Relaxed point defects in NaLi3SiO4 (I41/a)

Each is one defect in a periodic cell, named by the atoms that it adds and removes. Nearby atoms may have rearranged, and its site needn't be the most stable one. Unless it was free, the lattice is the bulk crystal's, which may come from another functional.

One interstitial O atom (Li24Na8O33Si8), relaxed in r2SCAN with the lattice free:
73
Lattice="5.3417 5.4148 -6.2998 5.3454 5.4136 6.3019 5.3704 -5.4423 -6.2987" pbc="T T T"
O 9.697 0.731 -10.242
O 8.948 -1.767 -10.014
Li 10.691 1.233 -8.578
Na 7.893 -0.231 -8.353
O 12.287 2.243 -8.365
O 9.122 3.132 -8.365
Li 6.797 -2.63 -7.236
O 14.207 3.535 -7.159
O 7.192 1.845 -7.145
Si 8.763 2.298 -6.999
Si 12.638 3.089 -7.008
O 9.664 0.93 -6.901
O 11.742 4.457 -6.914
O 12.537 2.132 -5.686
O 8.866 3.269 -5.687
Li 5.397 -4.472 -5.602
Li 5.285 -1.176 -5.559
Li 11.01 0.954 -5.506
Li 10.41 4.431 -5.516
O 6.437 -2.964 -5.382
Li 6.714 2.692 -5.422
Na 8.296 -0.191 -5.176
O 4.937 1.142 -5.201
O 5.707 4.316 -5.215
Na 13.051 5.566 -5.159
Na 7.836 4.949 -4.269
Li 10.774 6.598 -4.017
Li 3.679 -2.956 -3.857
O 6.309 -0.713 -3.888
Li 8.97 2.355 -3.949
Li 12.415 3.014 -3.948
Li 7.086 -2.349 -3.759
Si 5.752 0.819 -3.822
O 10.118 0.775 -3.789
Si 4.889 4.636 -3.833
O 11.272 4.593 -3.779
O 7.07 1.78 -3.72
Si 11.08 0.715 -2.463
O 4.761 0.861 -2.518
O 12.395 1.681 -2.549
O 8.986 3.705 -2.545
O 5.9 4.595 -2.544
Si 10.304 4.666 -2.459
Li 8.993 7.855 -2.447
Li 12.395 8.373 -2.447
Li 3.585 2.368 -2.347
Li 7.071 3.048 -2.313
O 9.788 6.219 -2.343
Li 5.333 -1.198 -2.246
Na 8.154 0.248 -2.033
Na 2.949 -0.149 -1.197
Na 7.722 5.576 -1.186
O 10.195 1.005 -1.119
O 11.177 4.389 -1.111
Li 9.241 2.653 -0.898
Li 5.739 0.956 -0.837
Li 5.023 4.476 -0.817
Li 10.908 6.371 -0.692
Li 10.456 9.825 -0.73
O 7.229 2.149 -0.603
O 3.505 3.258 -0.607
O 4.508 0.963 0.584
O 6.361 4.466 0.581
O 2.097 1.419 0.7
Si 3.575 2.275 0.673
Si 7.3 3.128 0.707
O 8.863 3.603 0.85
Li 9.244 8.132 0.895
Na 8.184 5.727 1.936
O 6.943 2.297 2.073
O 3.711 3.111 2.052
Li 5.337 4.175 2.248
O 6.237 4.606 3.964
